Relaxed structures: MnVF6

In MnVF6, every V atom was replaced by Zr or Sn. Each began in the structure of MnVF6, and the atoms and the lattice relaxed within its symmetry.

MnZrF6 (R-3), spin-polarized, relaxed in r2SCAN:
{"group": "R-3", "cell": {"a": 5.806, "c": 14.247}, "sites": [["F", "18f", 0.0071, 0.5263, 0.2482], ["Mn", "3a", 0, 0, 0], ["Zr", "3b", 0, 0, 0.5]]}

MnSnF6 (R-3), spin-polarized, not the ground state, relaxed in r2SCAN (doubtful: two programs disagree under PBEsol):
{"group": "R-3", "cell": {"a": 5.295, "c": 14.285}, "sites": [["F", "18f", 0.0109, 0.6252, 0.247], ["Mn", "3a", 0, 0, 0], ["Sn", "3b", 0, 0, 0.5]]}

MnSnF6 (R-3), spin-polarized, not the ground state, relaxed in PBEsol (doubtful: two programs disagree under PBEsol):
{"group": "R-3", "cell": {"a": 5.482, "c": 14.109}, "sites": [["F", "18f", 0.0085, 0.4121, 0.248], ["Mn", "3a", 0, 0, 0], ["Sn", "3b", 0, 0, 0.5]]}

MnZrF6 (R-3), held on the lattice of MnVF6, spin-polarized, relaxed in r2SCAN (doubtful: two programs disagree under PBEsol):
{"group": "R-3", "cell": {"a": 5.04, "c": 13.638}, "sites": [["F", "18f", 0.0019, 0.3413, 0.0839], ["Mn", "3a", 0, 0, 0], ["Zr", "3b", 0, 0, 0.5]]}

MnZrF6 (R-3), held on the lattice of MnVF6, spin-polarized, relaxed in PBEsol (doubtful: two programs disagree under PBEsol):
{"group": "R-3", "cell": {"a": 5.126, "c": 13.528}, "sites": [["F", "18f", 0.0041, 0.6788, 0.583], ["Mn", "3a", 0, 0, 0], ["Zr", "3b", 0, 0, 0.5]]}
